Relaxed structures: P-4m2 InGaP2(100) [zincblende (110)] on Pm-3m BaSnO3(110)

1 cell of InGaP2(100) on 1 of BaSnO3(110), with [010] along [001]; the film is strained by +3.5% and +2.1% in the plane and −1.4% along its normal. The learned potential PET-MAD placed the film on the substrate, for up to three pairs of terminations. DFT then relaxed up to 6 Å on each side of the interface, with the rest of the substrate held and the rest of the film rigid, and the same atoms of each slab alone.

The interface (7 Ba, 6 Ga, 6 In, 21 O, 12 P and 7 Sn atoms), relaxed in r2SCAN+rVV10:
59
Lattice="4.1233 0 0 0 5.8312 0 0 0 57.6" pbc="T T F"
O 2.063 4.471 7.163
Ba 0.001 5.684 8.172
O 0.001 2.621 8.316
Sn 2.063 2.974 8.413
O 2.062 1.304 9.611
O 2.058 4.23 9.984
O 4.123 0.017 11.243
Sn 2.061 5.826 11.247
Ba 4.121 2.889 11.293
O 2.062 1.458 12.716
O 2.062 4.373 12.716
Ba 0 0 14.173
O 0 2.916 14.173
Sn 2.062 2.916 14.173
O 2.062 1.458 15.631
O 2.062 4.373 15.631
O 0 0 17.089
Sn 2.062 0 17.089
Ba 0 2.916 17.089
O 2.062 1.458 18.547
O 2.062 4.373 18.547
Ba 0 0 20.005
O 0 2.916 20.005
Sn 2.062 2.916 20.005
O 2.062 1.458 21.462
O 2.062 4.373 21.462
O 0 0.024 22.91
Ba 0 2.912 22.872
Sn 2.061 5.822 22.929
O 2.061 4.298 24.274
O 2.061 1.246 24.587
O 4.123 2.86 25.57
Sn 2.061 2.913 25.732
Ba 0 5.686 25.98
O 2.063 4.253 27.213
P 0.006 1.922 28.579
Ga 2.066 3.221 28.852
In 0.005 0.375 30.586
P 2.067 4.681 30.697
P 0.004 1.97 32.594
Ga 2.066 3.272 32.623
In 0.002 0.36 34.574
P 2.066 4.647 34.575
P 0.003 1.981 36.539
Ga 2.063 3.284 36.539
In 0.002 0.36 38.504
P 2.066 4.647 38.505
P 0.003 1.981 40.47
Ga 2.063 3.284 40.47
In 0.002 0.36 42.435
P 2.066 4.647 42.435
P 0.003 1.981 44.4
Ga 2.063 3.284 44.4
In 0.007 0.349 46.341
P 2.069 4.623 46.369
P 0.011 1.964 48.363
Ga 2.072 3.268 48.371
In 0.006 5.786 49.877
P 2.07 4.473 50.425

The strained slab of P-4m2 InGaP2(100) [zincblende (110)] alone (6 Ga, 6 In and 12 P atoms), relaxed in r2SCAN+rVV10:
24
Lattice="4.1233 0 0 0 5.8312 0 0 0 35.84" pbc="T T F"
P 4.119 1.877 6.927
Ga 2.058 2.893 7.615
In 4.12 0.359 9.003
P 2.059 4.666 9.161
P 4.121 1.941 11.053
Ga 2.059 3.257 11.114
In 4.119 0.349 13.051
P 2.059 4.636 13.051
P 4.119 1.97 15.016
Ga 2.056 3.273 15.016
In 4.119 0.349 16.981
P 2.059 4.636 16.981
P 4.119 1.97 18.946
Ga 2.056 3.273 18.946
In 4.119 0.349 20.911
P 2.059 4.636 20.912
P 4.119 1.97 22.877
Ga 2.056 3.273 22.877
In 0 0.338 24.817
P 2.062 4.612 24.846
P 0.004 1.952 26.839
Ga 2.066 3.257 26.848
In 4.122 5.775 28.354
P 2.063 4.462 28.902

The interface (7 Ba, 6 Ga, 6 In, 21 O, 12 P and 7 Sn atoms), relaxed in r2SCAN+rVV10:
59
Lattice="4.1233 0 0 0 5.8312 0 0 0 57.6" pbc="T T F"
O 2.063 4.471 7.016
Ba 0.001 5.684 8.025
O 0.001 2.621 8.168
Sn 2.063 2.974 8.266
O 2.062 1.304 9.464
O 2.058 4.23 9.837
O 4.123 0.017 11.096
Ba 4.121 2.889 11.146
Sn 2.061 5.826 11.1
O 2.062 1.458 12.569
O 2.062 4.373 12.569
Ba 0 0 14.026
O 0 2.916 14.026
Sn 2.062 2.916 14.026
O 2.062 1.458 15.484
O 2.062 4.373 15.484
O 0 0 16.942
Sn 2.062 0 16.942
Ba 0 2.916 16.942
O 2.062 1.458 18.4
O 2.062 4.373 18.4
Ba 0 0 19.858
O 0 2.916 19.858
Sn 2.062 2.916 19.858
O 2.062 1.458 21.315
O 2.062 4.373 21.315
Ba 0 2.907 22.726
O 0 0.024 22.763
Sn 2.062 5.823 22.784
O 2.061 4.272 24.094
O 2.062 1.244 24.446
O 4.123 2.789 25.497
Sn 2.061 2.924 25.572
Ba 0 5.706 25.895
O 2.063 4.294 26.997
P 0.011 1.776 28.67
In 2.072 3.267 28.916
Ga 0.011 0.525 30.669
P 2.073 5.055 30.687
P 0.011 1.873 32.66
In 2.072 3.413 32.654
Ga 0.009 0.507 34.621
P 2.072 5.035 34.621
P 0.011 1.87 36.586
In 2.071 3.414 36.586
Ga 0.009 0.507 38.551
P 2.072 5.035 38.551
P 0.011 1.87 40.517
In 2.071 3.414 40.516
Ga 0.009 0.507 42.482
P 2.072 5.035 42.482
P 0.011 1.87 44.447
In 2.071 3.414 44.447
Ga 0.014 0.485 46.381
P 2.077 5 46.442
P 0.019 1.891 48.333
In 2.082 3.413 48.483
Ga 0.015 0.137 49.892
P 2.079 4.935 50.561

The strained slab of P-4m2 InGaP2(100) [zincblende (110)] alone (6 Ga, 6 In and 12 P atoms), relaxed in r2SCAN+rVV10:
24
Lattice="4.1233 0 0 0 5.8312 0 0 0 35.84" pbc="T T F"
P 0.001 1.692 6.941
In 2.063 3.007 7.485
Ga 0.004 0.498 8.986
P 2.066 5.019 8.996
P 0.004 1.842 10.997
In 2.066 3.395 11.007
Ga 0.003 0.493 12.962
P 2.066 5.022 12.962
P 0.005 1.856 14.928
In 2.065 3.4 14.927
Ga 0.003 0.493 16.893
P 2.066 5.022 16.893
P 0.005 1.856 18.858
In 2.065 3.4 18.858
Ga 0.003 0.493 20.823
P 2.066 5.022 20.823
P 0.005 1.856 22.788
In 2.065 3.4 22.788
Ga 0.008 0.472 24.722
P 2.071 4.987 24.783
P 0.013 1.877 26.674
In 2.076 3.399 26.825
Ga 0.008 0.123 28.233
P 2.073 4.921 28.902
